Relaxed surfaces of ZrGe2Fe3 (P6/mmm)

Miller indices refer to the conventional cell with roughly a = 5.1 Å, c = 3.7 Å. A slab's termination, or an adsorbate's site, needn't be the most stable one. Unless it was free, the lattice is the bulk crystal's, which may come from another functional.

A (20-21) slab with Fe3Ge6 beyond the crystal's formula (Fe15Ge14Zr4, net moment 0.6 μB), relaxed in r2SCAN:
33
Lattice="5.0984 0 0 2.5492 8.9509 0 0 0 25.8822" pbc="T T F"
Ge 5.098 1.027 7.54
Ge 2.549 0.599 8.578
Ge 2.549 6.861 8.669
Fe 5.098 7.128 9.054
Fe 1.166 2.541 9.236
Fe 3.933 2.541 9.236
Ge 5.098 4.737 9.192
Zr 5.098 0.252 10.382
Ge 2.549 4.133 10.483
Fe 2.549 1.644 11.043
Fe 3.829 6.147 10.98
Fe 6.368 6.147 10.98
Ge 5.098 8.181 11.347
Zr 5.098 3.487 11.919
Ge 2.549 7.447 12.678
Fe 1.275 0.604 12.941
Fe 3.824 0.604 12.941
Fe 2.549 5.08 12.941
Ge 2.549 2.712 13.204
Zr 5.098 6.673 13.964
Ge 5.098 1.978 14.535
Fe 2.549 8.515 14.839
Fe 1.269 4.012 14.902
Fe 3.829 4.012 14.902
Ge 2.549 6.026 15.399
Zr 2.549 0.957 15.5
Fe 3.933 7.618 16.647
Fe 6.264 7.618 16.647
Ge 5.098 5.423 16.69
Fe 5.098 3.031 16.828
Ge 2.549 3.298 17.214
Ge 5.098 0.609 17.304
Ge 2.549 0.181 18.342

A (20-21) slab with Fe2Ge8Zr beyond the crystal's formula (Fe14Ge16Zr5), relaxed in r2SCAN:
35
Lattice="5.0984 0 0 2.5492 8.9509 0 0 0 25.242" pbc="T T F"
Ge 2.676 0.301 7.512
Ge 2.695 6.421 7.679
Ge 1.269 2.393 7.764
Ge 4.874 4.976 7.928
Fe 3.953 2.576 7.977
Zr 0.047 0.086 8.879
Ge 2.589 4.103 9.331
Fe 2.617 1.653 9.796
Fe 6.318 6.043 9.758
Fe 3.901 6.138 9.911
Ge 5.157 8.174 9.915
Zr 5.107 3.392 10.618
Ge 2.513 7.466 11.333
Fe 1.298 0.555 11.663
Fe 3.822 0.573 11.665
Fe 2.506 5.048 11.668
Ge 2.542 2.639 11.99
Zr 5.091 6.759 12.616
Ge 5.092 1.927 13.241
Fe 1.238 4.011 13.569
Fe 3.812 3.993 13.567
Fe 2.578 8.469 13.563
Ge 2.572 6.052 13.898
Zr 2.527 1.174 14.613
Ge 5.026 5.343 15.316
Fe 6.282 7.38 15.32
Fe 5.017 2.913 15.435
Fe 3.865 7.474 15.473
Ge 5.044 0.463 15.901
Zr 2.488 4.48 16.353
Fe 3.682 1.99 17.255
Ge 5.309 8.541 17.303
Ge 1.266 2.173 17.467
Ge 2.389 7.096 17.551
Ge 4.958 4.265 17.719

A (20-21) slab with Ge10 beyond the crystal's formula (Fe30Ge30Zr10), relaxed in r2SCAN:
70
Lattice="9.3068 0 0 -2.793 9.8068 0 0 0 25.242" pbc="T T F"
Ge 3.064 3.39 7.456
Ge 1.446 8.229 7.531
Ge 0.993 0.136 7.703
Ge 4.576 5.346 7.728
Ge 5.922 0.346 7.752
Ge 7.811 2.524 7.834
Fe 0.853 2.557 7.838
Ge 6.555 7.511 7.926
Fe 5.401 2.737 7.953
Fe 4.005 7.697 7.974
Zr 3.415 0.939 8.941
Zr 2.072 5.832 8.934
Ge 6.521 4.51 9.233
Ge 5.095 9.374 9.388
Fe -0.508 3.799 9.723
Fe -1.338 6.343 9.72
Fe 0.103 1.409 9.815
Fe 4.174 3.798 9.787
Fe 2.752 8.68 9.806
Ge 0.423 8.012 9.914
Fe -1.875 8.725 9.909
Ge 1.843 3.147 10.019
Zr 6.501 1.869 10.622
Zr 5.16 6.765 10.666
Ge 0.408 5.445 11.271
Ge 1.834 0.554 11.388
Fe 7.404 4.773 11.605
Fe 3.466 2.32 11.683
Fe 2.759 4.751 11.659
Fe 2.054 7.215 11.659
Fe 1.347 9.63 11.691
Fe 6.018 9.689 11.721
Ge 5.1 4.113 11.986
Ge 3.699 9.016 11.992
Zr 0.449 2.784 12.617
Zr -0.947 7.688 12.618
Ge 5.106 1.456 13.25
Ge 3.714 6.359 13.243
Fe 1.395 5.686 13.514
Fe 6.065 5.745 13.544
Fe 2.802 0.795 13.63
Fe 7.446 0.817 13.576
Fe 6.74 3.248 13.552
Fe 5.358 8.16 13.576
Ge -0.935 5.014 13.847
Ge 0.49 0.123 13.964
Zr 3.705 3.699 14.614
Zr 2.253 8.61 14.569
Ge 8.363 2.422 15.217
Fe -0.019 6.651 15.326
Ge 6.989 7.363 15.321
Fe 6.031 1.77 15.449
Fe 0.796 4.159 15.42
Fe 4.66 6.696 15.429
Fe 1.407 1.769 15.512
Fe -0.557 9.033 15.515
Ge 2.318 6.001 15.847
Ge 3.685 1.058 16.002
Zr 6.79 4.629 16.294
Zr 5.341 9.543 16.301
Fe 4.804 2.831 17.282
Fe 3.408 7.678 17.261
Ge 0.858 7.864 17.309
Fe 0.045 3.013 17.397
Ge 2.394 3.043 17.402
Ge 5.629 0.223 17.507
Ge 4.284 5.223 17.483
Ge -0.095 5.433 17.532
Ge 5.968 7.146 17.704
Ge 7.141 2.178 17.779

A (20-21) slab with Fe3Ge4 beyond the crystal's formula (Fe18Ge14Zr5), relaxed in r2SCAN:
37
Lattice="5.0984 0 0 2.5492 8.9509 0 0 0 26.5223" pbc="T T F"
Ge 2.549 7.353 8.079
Ge 5.098 4.372 8.169
Fe 2.549 4.945 8.438
Ge 2.549 2.542 8.553
Fe 1.376 0.335 8.656
Fe 3.723 0.335 8.656
Zr 5.098 6.916 9.516
Ge 5.098 1.956 9.886
Fe 1.304 3.953 10.396
Fe 3.795 3.953 10.396
Fe 2.549 8.443 10.442
Ge 2.549 6.036 10.679
Zr 2.549 1.239 11.282
Ge 5.098 5.305 11.99
Fe 5.098 2.882 12.264
Fe 3.816 7.341 12.348
Fe 6.381 7.341 12.348
Ge 5.098 0.469 12.631
Zr 2.549 4.593 13.261
Ge 5.098 8.717 13.892
Fe 1.283 1.845 14.175
Fe 3.816 1.845 14.175
Fe 5.098 6.304 14.259
Ge 5.098 3.882 14.534
Zr 2.549 7.947 15.242
Ge 2.549 3.15 15.844
Fe 2.549 0.744 16.081
Fe 3.795 5.234 16.128
Fe 6.402 5.234 16.128
Ge 5.098 7.23 16.638
Zr 5.098 2.27 17.008
Fe 3.723 8.851 17.866
Fe 6.474 8.851 17.866
Ge 2.549 6.644 17.97
Fe 2.549 4.241 18.086
Ge 2.549 1.833 18.444
Ge 5.098 4.814 18.354

A (20-21) slab with Ge8 beyond the crystal's formula (Fe30Ge28Zr10), relaxed in r2SCAN:
68
Lattice="9.3068 0 0 -2.793 9.8068 0 0 0 27.8026" pbc="T T F"
Ge 2.882 6.004 7.605
Ge 3.096 3.559 8.743
Ge 1.432 8.143 8.689
Ge 5.923 0.332 8.948
Fe 3.992 7.737 9.153
Ge 7.898 2.369 9.334
Fe 5.43 2.739 9.288
Fe 4.703 5.461 9.266
Ge 6.412 7.193 9.418
Zr 3.512 0.999 10.24
Ge 6.625 4.511 10.445
Zr 2.175 5.886 10.41
Ge 5.147 9.424 10.528
Fe 2.747 8.715 11.041
Fe 0.097 1.447 11.081
Ge 1.84 3.158 11.078
Fe 4.224 3.831 11.069
Ge 0.424 8.055 11.145
Fe -1.915 8.662 11.092
Fe -0.492 3.77 11.184
Fe -1.293 6.358 11.177
Zr 6.573 1.88 11.991
Zr 5.214 6.771 12.071
Ge 1.822 0.532 12.561
Ge 0.432 5.446 12.652
Fe 3.436 2.322 12.927
Fe 1.36 9.656 12.918
Fe 6.007 9.665 12.924
Fe 2.751 4.723 12.977
Fe 7.396 4.771 12.97
Fe 2.066 7.238 12.958
Ge 3.707 9.023 13.224
Ge 5.098 4.091 13.275
Zr 0.442 2.78 13.894
Zr -0.954 7.683 13.895
Ge 5.093 1.468 14.514
Ge 3.691 6.342 14.564
Fe 2.794 0.788 14.818
Fe 7.44 0.836 14.812
Fe 5.332 8.128 14.832
Fe 6.755 3.237 14.861
Fe 1.391 5.701 14.864
Fe 6.038 5.71 14.871
Ge 0.452 0.114 15.137
Ge -0.938 5.027 15.228
Zr 2.184 8.595 15.718
Zr 3.618 3.68 15.797
Fe 1.376 1.79 16.604
Ge 6.973 7.311 16.644
Fe -0.616 9.007 16.61
Fe 5.967 1.728 16.72
Ge 8.351 2.401 16.711
Fe 0.786 4.112 16.708
Fe 0.007 6.704 16.698
Fe 4.651 6.651 16.747
Ge 3.565 1.048 17.342
Ge 2.251 5.942 17.262
Zr 5.223 9.479 17.38
Zr 6.679 4.56 17.549
Ge 0.986 8.175 18.371
Fe 5.484 0.101 18.526
Fe 4.761 2.82 18.501
Ge 2.292 3.19 18.455
Fe 3.407 7.634 18.631
Ge 4.267 5.227 18.841
Ge 7.095 2 19.046
Ge 5.965 7.222 19.099
Ge 4.514 9.367 20.185

A (20-21) slab with Ge20Zr2 beyond the crystal's formula (Fe24Ge36Zr10), relaxed in r2SCAN:
70
Lattice="5.0984 0 0 0 17.9018 0 0 0 25.242" pbc="T T F"
Ge 1.886 2.398 7.311
Ge 0.809 11.349 7.311
Ge 3.069 0.184 7.432
Ge 4.724 9.135 7.432
Ge 2.348 6.315 7.608
Ge 0.347 15.266 7.608
Ge 4.815 5.092 7.844
Ge 2.978 14.043 7.844
Ge 4.493 2.5 8.056
Ge 3.3 11.451 8.056
Zr 0.45 0.039 8.862
Zr 2.244 8.99 8.862
Ge 2.367 4.039 9.403
Ge 0.328 12.99 9.403
Fe 2.815 1.667 9.735
Fe 4.979 10.618 9.735
Fe 1.014 6.043 9.844
Fe 3.663 6.056 9.834
Fe 1.681 14.994 9.844
Fe 4.13 15.006 9.834
Ge 4.866 8.153 9.879
Ge 2.927 17.104 9.879
Zr 5.006 3.542 10.777
Zr 2.787 12.493 10.777
Ge 2.397 7.476 11.299
Ge 0.298 16.427 11.299
Fe 1.511 0.569 11.609
Fe 4.026 0.602 11.637
Fe 1.184 9.52 11.609
Fe 3.767 9.553 11.637
Fe 2.408 5.071 11.723
Fe 0.287 14.022 11.723
Ge 2.553 2.662 11.98
Ge 0.142 11.613 11.98
Zr 4.94 6.773 12.621
Zr 2.853 15.724 12.621
Ge 0.142 1.933 13.262
Ge 2.553 10.884 13.262
Fe 2.408 8.475 13.519
Fe 0.287 17.426 13.519
Fe 1.184 4.025 13.633
Fe 3.767 3.993 13.605
Fe 4.026 12.943 13.605
Fe 1.511 12.976 13.633
Ge 2.397 6.069 13.943
Ge 0.297 15.02 13.943
Zr 2.788 1.053 14.465
Zr 5.006 10.004 14.465
Ge 4.866 5.392 15.362
Fe 1.014 7.502 15.397
Fe 3.663 7.49 15.409
Ge 2.928 14.343 15.362
Fe 4.13 16.441 15.409
Fe 1.681 16.453 15.397
Fe 4.979 2.927 15.507
Fe 2.815 11.878 15.507
Ge 0.328 0.556 15.839
Ge 2.367 9.507 15.839
Zr 2.245 4.556 16.38
Zr 0.45 13.507 16.38
Ge 3.3 2.095 17.186
Ge 4.493 11.046 17.186
Ge 4.814 8.454 17.398
Ge 2.979 17.405 17.398
Ge 2.344 7.233 17.635
Ge 0.351 16.183 17.635
Ge 4.725 4.412 17.81
Ge 3.068 13.363 17.81
Ge 0.809 2.197 17.931
Ge 1.886 11.148 17.931
